ZrCu2Sn2 (I4/mmm)

This crystal was derived from ZrCu2Si2 (I4/mmm; itself a constructed crystal) by replacing Si by Ge, then replacing Ge by Sn.

We optimised the atoms and lattice with plane-wave r2SCAN in our DFT code, keeping the symmetry. For comparison we relaxed it with the hybrid HSE06 (our DFT code), PBEsol (our DFT code) and the machine-learned potential MACE-MPA-0.

Computing times, on virtual CPUs of a shared AMD EPYC server
Method | k-points | One run
r2SCAN (our DFT code) | 11×11×11 | 60 s on 1 CPU
r2SCAN (VASP) | 11×11×11 | not given
PBEsol (our DFT code) | 11×11×11 | 46 s on 1 CPU
r2SCAN+SOC (our DFT code) | 11×11×11 | 97 s on 2 CPUs
OFR2 (VASP) | 11×11×11 | not given
HSE06 (our DFT code) | 9×9×9 | 38 s on 8 CPUs
MACE-MPA-0 | n/a | under 1 s on 1 CPU
One run is the wall time to compute the 5-atom cell from scratch, at fixed geometry with those k-points, plus any analysis of its bands, orbitals and charges, which differs between methods.

A machine-learned potential finds that this structure, once disturbed, distorts and gains at least 63 meV per atom. HSE06 tends to make a metal's bands too wide and its moments too large, so a GGA is often nearer to measurement. The density of states is a broadened average over interpolated bands, and can be 20% or more from the value at the Fermi level itself.

{"space_group": "I4/mmm (No. 139)", "abc_angstrom": [3.963, 3.963, 12.036], "angles": [90, 90, 90], "sites": [["Sn", "4e", 0, 0, 0.3853], ["Cu", "4d", 0, 0.5, 0.25], ["Zr", "2a", 0, 0, 0]]}

At 0 K, r2SCAN finds no imaginary vibration at the zone centre, though MACE-MPA-0 finds it unstable against strain.

Property | Method and value
Formation energy (eV/atom) | r2SCAN gives −0.043, HSE06 gives −0.093, PBEsol gives −0.082, MACE-MPA-0 gives −0.057
Volume per atom (Å³) | r2SCAN gives 18.90, HSE06 gives 18.97, PBEsol gives 18.47, MACE-MPA-0 gives 19.13
Bulk modulus (GPa) | HSE06 gives 100, PBEsol gives 107
Density of states at E_F (states/eV per atom) | r2SCAN gives 0.38, HSE06 gives 0.33, PBEsol gives 0.40
Shear modulus (GPa) | HSE06 gives 11, PBEsol gives 13
Highest phonon at Γ (cm⁻¹) | r2SCAN gives 219, HSE06 gives 227, PBEsol gives 224, MACE-MPA-0 gives 208

It has no band gap in r2SCAN. It has none in HSE06 either.